Relaxed surfaces of PtTi5O12 (P21212)

Miller indices refer to the conventional cell with roughly a = 14.8 Å, b = 4.6 Å, c = 5.5 Å. A slab's termination, or an adsorbate's site, needn't be the most stable one. Unless it was free, the lattice is the bulk crystal's, which may come from another functional.

A (011) slab with H2O added as an adsorbate (2 H, 73 O, 6 Pt and 30 Ti atoms), relaxed in r2SCAN with the first 36 atoms held:
111
Lattice="7.1471 0 0 0 14.8565 0 0 0 24.1697" pbc="T T F"
O 4.044 5.83 6.068
O 0.535 13.892 6.072
O 4.04 0.943 6.19
O 0.522 3.95 6.172
O 4.051 10.826 6.237
O 0.525 8.928 6.259
O 1.436 1.636 6.838
O 5.029 3.294 6.796
O 1.47 6.577 6.875
Pt 3.266 7.434 6.907
O 5.064 8.275 6.854
O 1.47 11.542 6.869
O 5.038 13.197 6.851
Ti 3.234 2.318 7.035
Ti 6.828 2.612 7.002
Ti 6.882 12.567 7.003
Ti 6.859 7.531 7.064
Ti 3.246 12.235 7.053
Ti 4.596 4.98 7.537
O 6.295 0.796 7.642
O 6.345 5.746 7.581
O 6.316 10.753 7.632
O 2.749 4.118 7.658
Ti 1.068 4.916 7.682
Ti 4.653 9.967 7.743
O 2.755 13.987 7.704
Ti 4.55 14.828 7.666
O 2.717 9.141 7.767
Ti 1.032 9.917 7.758
Pt 0.942 14.824 7.791
O 3.784 6.572 8.544
O 3.721 1.607 8.6
O 0.143 3.32 8.593
O 0.108 8.311 8.645
O 3.745 11.522 8.636
O 0.175 13.167 8.647
O 1.205 0.879 9.612
O 4.75 4.078 9.579
O 1.195 5.726 9.559
O 4.768 9.072 9.642
O 1.178 10.745 9.629
O 4.766 13.983 9.555
Ti 0.361 2.393 10.317
O 5.786 1.674 10.407
Ti 3.904 2.577 10.376
O 5.771 6.573 10.406
Pt 0.441 7.407 10.393
Ti 3.976 7.482 10.382
O 2.228 8.264 10.43
O 5.775 11.553 10.448
Ti 3.944 12.468 10.426
O 2.204 3.324 10.455
Ti 0.328 12.318 10.486
O 2.202 13.232 10.488
O 3.426 0.843 11.25
O 7.033 4.118 11.216
Ti 5.352 4.88 11.18
Ti 1.724 5.046 11.236
O 3.455 5.805 11.163
O 3.457 10.766 11.236
O 7.022 9.092 11.273
Ti 5.325 9.872 11.298
Ti 1.754 10.02 11.288
O 7.038 14.006 11.267
Pt 5.221 14.843 11.291
Ti 1.721 14.81 11.407
O 4.482 3.327 12.035
O 0.884 1.639 12.062
O 0.91 6.555 12.134
O 4.451 8.31 12.069
O 0.91 11.5 12.067
O 4.465 13.165 12.117
O 5.531 0.896 13.043
O 5.507 5.752 13.037
O 1.911 4.097 13.069
O 1.953 9.037 13.066
O 5.513 10.783 13.074
O 1.901 14.018 13.117
Ti 0.963 2.473 13.76
O 2.919 1.763 13.942
Ti 4.614 2.506 13.911
Pt 4.736 7.413 13.89
O 6.538 3.355 14.029
O 2.936 6.54 13.994
Ti 1.114 7.431 14.008
O 6.526 8.242 14.031
Ti 4.614 12.407 14.02
O 2.924 11.602 14.054
O 6.476 13.228 14.097
Ti 1.119 12.518 14.189
Ti 5.92 0.139 14.646
Ti 2.418 4.84 14.619
Ti 2.43 9.788 14.616
Ti 5.941 5.156 14.679
Ti 6 10.086 14.653
O 0.578 0.914 14.825
O 4.192 4.151 14.806
O 0.658 5.766 14.836
O 4.233 9.097 14.821
O 0.651 10.767 14.842
Pt 2.375 0.075 14.879
O 4.192 14.05 14.862
O 5.178 1.594 15.403
O 1.636 8.396 15.47
O 5.168 11.41 15.506
O 1.645 3.376 15.585
O 5.167 6.492 15.612
O 1.58 13.309 15.708
H 2.072 2.643 16.102
O 2.683 1.021 16.588
H 2.131 0.564 17.235

A (011) slab with H2O added as an adsorbate (2 H, 73 O, 6 Pt and 30 Ti atoms), relaxed in r2SCAN with the first 36 atoms held:
111
Lattice="7.1471 0 0 0 14.8565 0 0 0 24.1697" pbc="T T F"
O 4.044 5.83 6.068
O 0.535 13.892 6.072
O 4.04 0.943 6.19
O 0.522 3.95 6.172
O 4.051 10.826 6.237
O 0.525 8.928 6.259
O 1.436 1.636 6.838
O 5.029 3.294 6.796
O 1.47 6.577 6.875
Pt 3.266 7.434 6.907
O 5.064 8.275 6.854
O 1.47 11.542 6.869
O 5.038 13.197 6.851
Ti 3.234 2.318 7.035
Ti 6.828 2.612 7.002
Ti 6.882 12.567 7.003
Ti 6.859 7.531 7.064
Ti 3.246 12.235 7.053
Ti 4.596 4.98 7.537
O 6.295 0.796 7.642
O 6.345 5.746 7.581
O 6.316 10.753 7.632
O 2.749 4.118 7.658
Ti 1.068 4.916 7.682
Ti 4.653 9.967 7.743
O 2.755 13.987 7.704
Ti 4.55 14.828 7.666
O 2.717 9.141 7.767
Ti 1.032 9.917 7.758
Pt 0.942 14.824 7.791
O 3.784 6.572 8.544
O 3.721 1.607 8.6
O 0.143 3.32 8.593
O 0.108 8.311 8.645
O 3.745 11.522 8.636
O 0.175 13.167 8.647
O 4.766 13.977 9.544
O 1.211 0.882 9.606
O 4.754 4.101 9.599
O 1.194 5.727 9.562
O 4.767 9.067 9.636
O 1.178 10.746 9.64
Ti 3.924 2.627 10.331
O 5.784 1.672 10.402
Ti 0.33 2.451 10.363
O 2.202 3.339 10.43
O 5.769 6.569 10.426
Pt 0.437 7.405 10.392
Ti 3.977 7.488 10.372
O 2.225 8.263 10.428
Ti 3.937 12.47 10.429
O 5.782 11.548 10.454
Ti 0.331 12.326 10.499
O 2.203 13.234 10.509
O 3.436 0.838 11.23
O 7.024 4.122 11.215
Ti 1.749 5.047 11.243
O 3.465 5.809 11.178
O 3.455 10.759 11.233
Ti 1.714 0.058 11.281
Ti 5.353 4.925 11.295
O 7.018 9.093 11.27
Ti 5.329 9.868 11.298
Ti 1.759 10.01 11.294
O 7.039 14.002 11.269
Pt 5.22 14.836 11.279
O 0.896 1.643 12.028
O 4.464 3.315 12.036
O 0.89 6.543 12.126
O 4.451 8.295 12.06
O 0.912 11.509 12.093
O 4.469 13.158 12.111
O 5.533 0.878 13.027
O 1.929 4.093 13.029
O 5.482 5.682 13.117
O 1.932 9.029 13.06
O 5.514 10.761 13.074
O 1.88 14.007 13.125
Ti 0.968 2.531 13.828
O 2.954 1.719 13.913
Ti 4.613 2.518 13.853
O 6.498 3.304 13.9
Pt 4.712 7.382 13.874
O 2.896 6.544 13.98
Ti 1.103 7.393 14.005
O 6.503 8.219 14.024
O 2.912 11.559 14.021
Ti 4.596 12.357 14.006
Ti 1.061 12.42 14.141
O 6.462 13.197 14.104
Ti 5.934 0.13 14.615
Ti 2.407 4.789 14.626
Ti 2.422 9.748 14.619
Ti 5.973 10.038 14.657
Pt 2.389 0.019 14.761
O 0.596 0.868 14.8
O 4.173 4.094 14.828
O 4.216 9.075 14.808
O 4.19 14.026 14.817
Ti 5.935 5.113 14.885
O 0.619 5.774 14.852
O 0.625 10.729 14.863
O 5.189 1.566 15.431
O 1.553 3.398 15.444
O 1.614 8.377 15.473
O 5.142 11.382 15.499
O 5.097 6.502 15.612
O 1.611 13.273 15.607
H 0.187 3.652 16.341
H 5.885 3.064 16.438
O 6.385 3.903 16.535

A (011) slab with H2O added as an adsorbate (2 H, 73 O, 6 Pt and 30 Ti atoms), relaxed in r2SCAN with the first 36 atoms held:
111
Lattice="7.1471 0 0 0 14.8565 0 0 0 24.1697" pbc="T T F"
O 4.044 5.83 6.068
O 0.535 13.892 6.072
O 4.04 0.943 6.19
O 0.522 3.95 6.172
O 4.051 10.826 6.237
O 0.525 8.928 6.259
O 1.436 1.636 6.838
O 5.029 3.294 6.796
O 1.47 6.577 6.875
Pt 3.266 7.434 6.907
O 5.064 8.275 6.854
O 1.47 11.542 6.869
O 5.038 13.197 6.851
Ti 3.234 2.318 7.035
Ti 6.828 2.612 7.002
Ti 6.882 12.567 7.003
Ti 6.859 7.531 7.064
Ti 3.246 12.235 7.053
Ti 4.596 4.98 7.537
O 6.295 0.796 7.642
O 6.345 5.746 7.581
O 6.316 10.753 7.632
O 2.749 4.118 7.658
Ti 1.068 4.916 7.682
Ti 4.653 9.967 7.743
O 2.755 13.987 7.704
Ti 4.55 14.828 7.666
O 2.717 9.141 7.767
Ti 1.032 9.917 7.758
Pt 0.942 14.824 7.791
O 3.784 6.572 8.544
O 3.721 1.607 8.6
O 0.143 3.32 8.593
O 0.108 8.311 8.645
O 3.745 11.522 8.636
O 0.175 13.167 8.647
O 1.207 0.875 9.618
O 4.751 4.077 9.575
O 1.194 5.727 9.559
O 4.768 9.072 9.637
O 1.18 10.746 9.635
O 4.764 13.983 9.551
O 5.783 1.676 10.403
Ti 0.356 2.404 10.354
Ti 3.896 2.572 10.351
O 2.213 3.331 10.443
O 5.773 6.573 10.398
Pt 0.441 7.408 10.39
Ti 3.97 7.494 10.38
O 2.225 8.266 10.43
O 5.78 11.553 10.448
Ti 3.927 12.473 10.426
Ti 0.332 12.321 10.487
O 2.2 13.237 10.5
O 3.433 0.843 11.237
O 7.028 4.122 11.212
Ti 5.353 4.896 11.166
Ti 1.734 5.052 11.242
O 3.461 5.806 11.156
O 3.457 10.766 11.236
O 7.021 9.093 11.27
Ti 5.331 9.878 11.292
Ti 1.755 10.021 11.297
O 7.038 14.004 11.271
Pt 5.223 14.841 11.283
Ti 1.7 0.006 11.381
O 4.481 3.319 12.037
O 0.899 1.645 12.053
O 0.904 6.552 12.127
O 4.45 8.308 12.063
O 0.909 11.504 12.078
O 4.47 13.161 12.11
O 5.56 0.899 13.03
O 1.91 4.099 13.04
O 5.49 5.741 13.027
O 1.945 9.038 13.068
O 5.519 10.769 13.072
O 1.885 14.012 13.134
Ti 4.613 2.527 13.834
O 2.963 1.718 13.875
Ti 0.988 2.528 13.869
Pt 4.722 7.404 13.883
O 6.502 3.327 14.039
O 2.914 6.553 13.985
Ti 1.123 7.41 14.012
O 6.519 8.23 14.031
O 2.919 11.58 14.035
Ti 4.609 12.374 14.004
O 6.469 13.214 14.108
Ti 1.1 12.479 14.171
Ti 5.943 0.133 14.619
Ti 2.397 4.8 14.629
Ti 2.426 9.771 14.624
Ti 5.924 5.151 14.671
Ti 5.997 10.06 14.654
Pt 2.392 0.052 14.817
O 0.588 0.884 14.825
O 4.197 4.114 14.8
O 0.632 5.763 14.832
O 4.228 9.083 14.821
O 4.194 14.032 14.816
O 0.642 10.751 14.854
O 5.128 1.532 15.447
O 1.649 3.355 15.451
O 1.627 8.39 15.478
O 5.156 11.391 15.498
O 5.133 6.473 15.605
O 1.607 13.293 15.663
H 3.841 1.322 16.299
H 2.38 1.916 16.438
O 2.881 1.072 16.543

A (011) slab with NH3 added as an adsorbate (3 H, 1 N, 72 O, 6 Pt and 30 Ti atoms), relaxed in r2SCAN with the first 36 atoms held:
112
Lattice="7.1471 0 0 0 14.8565 0 0 0 24.1697" pbc="T T F"
O 4.044 5.83 6.068
O 0.535 13.892 6.072
O 4.04 0.943 6.19
O 0.522 3.95 6.172
O 4.051 10.826 6.237
O 0.525 8.928 6.259
O 1.436 1.636 6.838
O 5.029 3.294 6.796
O 1.47 6.577 6.875
Pt 3.266 7.434 6.907
O 5.064 8.275 6.854
O 1.47 11.542 6.869
O 5.038 13.197 6.851
Ti 3.234 2.318 7.035
Ti 6.828 2.612 7.002
Ti 6.882 12.567 7.003
Ti 6.859 7.531 7.064
Ti 3.246 12.235 7.053
Ti 4.596 4.98 7.537
O 6.295 0.796 7.642
O 6.345 5.746 7.581
O 6.316 10.753 7.632
O 2.749 4.118 7.658
Ti 1.068 4.916 7.682
Ti 4.653 9.967 7.743
O 2.755 13.987 7.704
Ti 4.55 14.828 7.666
O 2.717 9.141 7.767
Ti 1.032 9.917 7.758
Pt 0.942 14.824 7.791
O 3.784 6.572 8.544
O 3.721 1.607 8.6
O 0.143 3.32 8.593
O 0.108 8.311 8.645
O 3.745 11.522 8.636
O 0.175 13.167 8.647
O 4.766 13.976 9.545
O 1.212 0.882 9.608
O 4.752 4.097 9.595
O 1.192 5.727 9.56
O 4.769 9.068 9.635
O 1.181 10.747 9.639
Ti 3.925 2.621 10.338
O 5.785 1.671 10.399
Ti 0.331 2.449 10.37
O 2.204 3.338 10.432
O 5.77 6.569 10.416
Pt 0.438 7.405 10.39
Ti 3.98 7.485 10.374
O 2.227 8.264 10.429
Ti 3.93 12.473 10.425
O 5.785 11.55 10.452
Ti 0.333 12.329 10.5
O 2.204 13.236 10.51
O 3.438 0.838 11.231
O 7.025 4.121 11.22
Ti 1.745 5.044 11.238
O 3.463 5.808 11.17
O 3.458 10.76 11.232
Ti 1.709 0.068 11.287
Ti 5.35 4.92 11.28
O 7.022 9.094 11.269
Ti 5.331 9.87 11.288
Ti 1.762 10.012 11.288
O 7.041 14.003 11.271
Pt 5.223 14.837 11.278
O 0.895 1.645 12.034
O 4.475 3.312 12.037
O 0.895 6.547 12.124
O 4.457 8.294 12.061
O 0.915 11.509 12.094
O 4.473 13.157 12.109
O 5.547 0.885 13.022
O 1.915 4.091 13.023
O 5.483 5.692 13.085
O 1.942 9.032 13.06
O 5.52 10.756 13.071
O 1.878 14.003 13.124
O 2.955 1.713 13.906
Ti 0.985 2.534 13.874
Ti 4.621 2.513 13.873
Pt 4.725 7.381 13.875
O 6.497 3.31 13.981
O 2.908 6.552 13.968
Ti 1.113 7.401 13.994
O 6.515 8.218 14.026
O 2.917 11.555 14.018
Ti 4.6 12.351 13.993
Ti 1.065 12.416 14.139
O 6.467 13.187 14.102
Ti 5.942 0.124 14.606
Ti 2.411 4.799 14.605
Ti 2.432 9.748 14.62
Ti 5.981 10.038 14.653
Pt 2.397 0.012 14.759
O 0.601 0.859 14.814
O 4.171 4.106 14.807
O 0.631 5.781 14.844
O 4.227 9.068 14.813
O 4.194 14.013 14.803
Ti 5.946 5.122 14.852
O 0.633 10.725 14.866
O 5.155 1.527 15.426
O 1.598 3.395 15.436
O 1.627 8.377 15.474
O 5.147 11.376 15.498
O 5.104 6.499 15.624
O 1.619 13.266 15.608
H 5.72 3.195 16.736
H 0.123 3.746 16.673
N 6.291 4.038 16.729
H 6.123 4.573 17.572

A (011) slab with NH3 added as an adsorbate (3 H, 1 N, 72 O, 6 Pt and 30 Ti atoms), relaxed in r2SCAN with the first 36 atoms held:
112
Lattice="7.1471 0 0 0 14.8565 0 0 0 24.1697" pbc="T T F"
O 4.044 5.83 6.068
O 0.535 13.892 6.072
O 4.04 0.943 6.19
O 0.522 3.95 6.172
O 4.051 10.826 6.237
O 0.525 8.928 6.259
O 1.436 1.636 6.838
O 5.029 3.294 6.796
O 1.47 6.577 6.875
Pt 3.266 7.434 6.907
O 5.064 8.275 6.854
O 1.47 11.542 6.869
O 5.038 13.197 6.851
Ti 3.234 2.318 7.035
Ti 6.828 2.612 7.002
Ti 6.882 12.567 7.003
Ti 6.859 7.531 7.064
Ti 3.246 12.235 7.053
Ti 4.596 4.98 7.537
O 6.295 0.796 7.642
O 6.345 5.746 7.581
O 6.316 10.753 7.632
O 2.749 4.118 7.658
Ti 1.068 4.916 7.682
Ti 4.653 9.967 7.743
O 2.755 13.987 7.704
Ti 4.55 14.828 7.666
O 2.717 9.141 7.767
Ti 1.032 9.917 7.758
Pt 0.942 14.824 7.791
O 3.784 6.572 8.544
O 3.721 1.607 8.6
O 0.143 3.32 8.593
O 0.108 8.311 8.645
O 3.745 11.522 8.636
O 0.175 13.167 8.647
O 4.764 13.974 9.548
O 1.215 0.878 9.609
O 4.752 4.075 9.571
O 1.194 5.709 9.581
O 4.767 9.069 9.635
O 1.181 10.748 9.639
O 5.79 1.663 10.397
Ti 0.325 2.453 10.369
Ti 3.9 2.576 10.372
O 2.207 3.328 10.441
O 5.77 6.569 10.388
Pt 0.44 7.398 10.378
Ti 3.977 7.491 10.373
O 2.225 8.262 10.428
Ti 3.927 12.473 10.427
O 5.786 11.549 10.452
Ti 0.337 12.32 10.494
O 2.201 13.235 10.511
O 3.439 0.836 11.236
O 7.025 4.113 11.226
Ti 5.333 4.889 11.164
O 3.467 5.804 11.158
O 3.456 10.759 11.232
Ti 1.682 0.065 11.288
Ti 1.767 5.017 11.302
O 7.021 9.093 11.262
Ti 5.339 9.872 11.288
Ti 1.765 10.008 11.289
O 7.04 14.001 11.273
Pt 5.225 14.833 11.28
O 0.901 1.646 12.032
O 4.481 3.318 12.026
O 0.889 6.549 12.111
O 4.448 8.301 12.063
O 0.916 11.506 12.093
O 4.473 13.153 12.11
O 5.557 0.894 13.017
O 5.483 5.745 13.007
O 1.915 4.133 13.072
O 1.938 9.031 13.059
O 5.519 10.752 13.072
O 1.891 13.994 13.119
O 2.949 1.728 13.893
Ti 4.641 2.49 13.906
Ti 1.048 2.604 13.867
O 2.908 6.55 13.94
Ti 1.126 7.37 13.946
Pt 4.726 7.397 13.879
O 6.499 3.341 14.027
O 6.525 8.227 14.022
O 2.922 11.541 14.026
Ti 4.6 12.355 14.003
Ti 1.081 12.409 14.134
O 6.477 13.181 14.09
Ti 5.986 0.118 14.592
Ti 5.941 5.133 14.632
Ti 2.418 9.733 14.627
Pt 2.403 0.019 14.746
Ti 5.988 10.038 14.651
O 0.614 0.866 14.78
O 4.211 4.115 14.83
Ti 2.447 4.834 14.819
O 0.605 5.775 14.799
O 4.231 9.064 14.839
O 4.206 14.016 14.796
O 0.642 10.718 14.875
O 5.152 1.508 15.404
O 1.609 3.374 15.459
O 1.635 8.345 15.475
O 5.156 11.378 15.5
O 5.179 6.478 15.61
O 1.627 13.273 15.597
H 3.676 6.16 16.736
N 2.702 5.844 16.751
H 2.123 6.681 16.768
H 2.522 5.285 17.575

A (011) slab with NH3 added as an adsorbate (3 H, 1 N, 72 O, 6 Pt and 30 Ti atoms), relaxed in r2SCAN with the first 36 atoms held:
112
Lattice="7.1471 0 0 0 14.8565 0 0 0 24.1697" pbc="T T F"
O 4.044 5.83 6.068
O 0.535 13.892 6.072
O 4.04 0.943 6.19
O 0.522 3.95 6.172
O 4.051 10.826 6.237
O 0.525 8.928 6.259
O 1.436 1.636 6.838
O 5.029 3.294 6.796
O 1.47 6.577 6.875
Pt 3.266 7.434 6.907
O 5.064 8.275 6.854
O 1.47 11.542 6.869
O 5.038 13.197 6.851
Ti 3.234 2.318 7.035
Ti 6.828 2.612 7.002
Ti 6.882 12.567 7.003
Ti 6.859 7.531 7.064
Ti 3.246 12.235 7.053
Ti 4.596 4.98 7.537
O 6.295 0.796 7.642
O 6.345 5.746 7.581
O 6.316 10.753 7.632
O 2.749 4.118 7.658
Ti 1.068 4.916 7.682
Ti 4.653 9.967 7.743
O 2.755 13.987 7.704
Ti 4.55 14.828 7.666
O 2.717 9.141 7.767
Ti 1.032 9.917 7.758
Pt 0.942 14.824 7.791
O 3.784 6.572 8.544
O 3.721 1.607 8.6
O 0.143 3.32 8.593
O 0.108 8.311 8.645
O 3.745 11.522 8.636
O 0.175 13.167 8.647
O 4.765 13.981 9.549
O 1.205 0.876 9.616
O 4.751 4.077 9.578
O 1.195 5.729 9.558
O 4.768 9.071 9.636
O 1.18 10.747 9.633
O 5.784 1.675 10.401
Ti 0.364 2.396 10.353
Ti 3.902 2.572 10.359
O 2.213 3.331 10.442
O 5.773 6.572 10.4
Pt 0.44 7.408 10.39
Ti 3.971 7.486 10.383
O 2.227 8.266 10.429
O 5.781 11.555 10.449
Ti 3.922 12.476 10.424
Ti 0.332 12.326 10.487
O 2.201 13.238 10.495
O 3.433 0.844 11.241
O 7.03 4.122 11.213
Ti 5.355 4.888 11.169
Ti 1.731 5.046 11.236
O 3.459 5.806 11.157
O 3.457 10.766 11.234
O 7.022 9.095 11.269
Ti 5.329 9.878 11.282
Ti 1.755 10.022 11.289
O 7.038 14.006 11.269
Pt 5.223 14.841 11.279
Ti 1.704 0.004 11.4
O 4.482 3.318 12.042
O 0.904 1.645 12.058
O 0.904 6.553 12.128
O 4.45 8.31 12.063
O 0.913 11.506 12.078
O 4.47 13.163 12.113
O 5.555 0.899 13.023
O 1.92 4.092 13.04
O 5.487 5.747 13.024
O 1.948 9.039 13.062
O 5.519 10.772 13.069
O 1.895 14.013 13.122
O 2.963 1.715 13.921
Ti 0.996 2.534 13.883
Ti 4.619 2.519 13.862
Pt 4.724 7.409 13.884
O 6.507 3.337 14.032
O 2.915 6.56 13.985
Ti 1.125 7.411 14.003
O 6.522 8.233 14.03
O 2.927 11.585 14.036
Ti 4.615 12.373 13.998
O 6.483 13.208 14.096
Ti 1.11 12.484 14.155
Ti 5.946 0.131 14.603
Ti 2.406 4.803 14.623
Ti 2.428 9.771 14.615
Ti 6.003 10.063 14.645
Ti 5.928 5.156 14.664
Pt 2.393 0.036 14.849
O 0.593 0.878 14.838
O 4.201 4.118 14.811
O 0.633 5.773 14.826
O 4.233 9.089 14.822
O 0.649 10.757 14.842
O 4.208 14.024 14.846
O 5.176 1.54 15.432
O 1.631 3.383 15.454
O 1.629 8.397 15.475
O 5.168 11.394 15.498
O 5.138 6.476 15.606
O 1.603 13.273 15.684
N 2.79 0.941 16.63
H 3.786 1.202 16.586
H 2.23 1.798 16.664
H 2.582 0.328 17.41

A (011) slab (72 O, 6 Pt and 30 Ti atoms), relaxed in r2SCAN with the first 36 atoms held:
108
Lattice="7.1471 0 0 0 14.8565 0 0 0 24.1697" pbc="T T F"
O 4.044 5.83 6.068
O 0.535 13.892 6.072
O 4.04 0.943 6.19
O 0.522 3.95 6.172
O 4.051 10.826 6.237
O 0.525 8.928 6.259
O 1.436 1.636 6.838
O 5.029 3.294 6.796
O 1.47 6.577 6.875
Pt 3.266 7.434 6.907
O 5.064 8.275 6.854
O 1.47 11.542 6.869
O 5.038 13.197 6.851
Ti 3.234 2.318 7.035
Ti 6.828 2.612 7.002
Ti 6.882 12.567 7.003
Ti 6.859 7.531 7.064
Ti 3.246 12.235 7.053
Ti 4.596 4.98 7.537
O 6.295 0.796 7.642
O 6.345 5.746 7.581
O 6.316 10.753 7.632
O 2.749 4.118 7.658
Ti 1.068 4.916 7.682
Ti 4.653 9.967 7.743
O 2.755 13.987 7.704
Ti 4.55 14.828 7.666
O 2.717 9.141 7.767
Ti 1.032 9.917 7.758
Pt 0.942 14.824 7.791
O 3.784 6.572 8.544
O 3.721 1.607 8.6
O 0.143 3.32 8.593
O 0.108 8.311 8.645
O 3.745 11.522 8.636
O 0.175 13.167 8.647
O 4.764 13.977 9.547
O 1.214 0.879 9.611
O 4.752 4.079 9.576
O 1.193 5.725 9.563
O 4.77 9.072 9.634
O 1.182 10.746 9.642
O 5.789 1.665 10.4
Ti 0.327 2.45 10.378
Ti 3.897 2.579 10.372
O 2.207 3.333 10.437
O 5.771 6.572 10.397
Pt 0.44 7.406 10.388
Ti 3.984 7.497 10.375
O 2.226 8.266 10.433
Ti 3.924 12.476 10.422
O 5.785 11.551 10.452
Ti 0.339 12.318 10.493
O 2.201 13.235 10.512
O 3.439 0.838 11.238
O 7.026 4.123 11.218
Ti 5.326 4.89 11.178
Ti 1.742 5.048 11.248
O 3.463 5.807 11.157
O 3.458 10.762 11.233
Ti 1.681 0.067 11.294
O 7.023 9.093 11.269
Ti 5.337 9.878 11.293
Ti 1.767 10.008 11.299
O 7.041 14 11.273
Pt 5.226 14.834 11.282
O 0.896 1.644 12.037
O 4.483 3.318 12.028
O 0.9 6.549 12.123
O 4.451 8.307 12.059
O 0.914 11.506 12.094
O 4.471 13.153 12.108
O 5.558 0.883 13.025
O 1.92 4.094 13.034
O 5.488 5.738 13.023
O 1.943 9.035 13.07
O 5.52 10.747 13.078
O 1.88 14 13.127
O 2.948 1.713 13.903
Ti 1.011 2.539 13.926
Ti 4.633 2.487 13.914
Pt 4.722 7.396 13.879
O 6.496 3.326 14.039
O 2.91 6.559 13.967
Ti 1.113 7.399 14.004
O 6.516 8.224 14.028
O 2.914 11.547 14.014
Ti 4.596 12.345 13.99
Ti 1.069 12.408 14.134
O 6.466 13.175 14.09
Ti 5.955 0.104 14.606
Ti 2.419 4.806 14.619
Ti 2.429 9.746 14.636
Ti 5.929 5.14 14.667
Ti 5.982 10.04 14.669
Pt 2.399 0.005 14.763
O 0.602 0.847 14.817
O 4.196 4.114 14.803
O 0.626 5.768 14.82
O 4.227 9.065 14.833
O 4.195 14.005 14.797
O 0.634 10.722 14.875
O 5.141 1.501 15.412
O 1.613 3.398 15.433
O 1.624 8.37 15.481
O 5.142 11.378 15.5
O 5.128 6.464 15.598
O 1.621 13.258 15.603
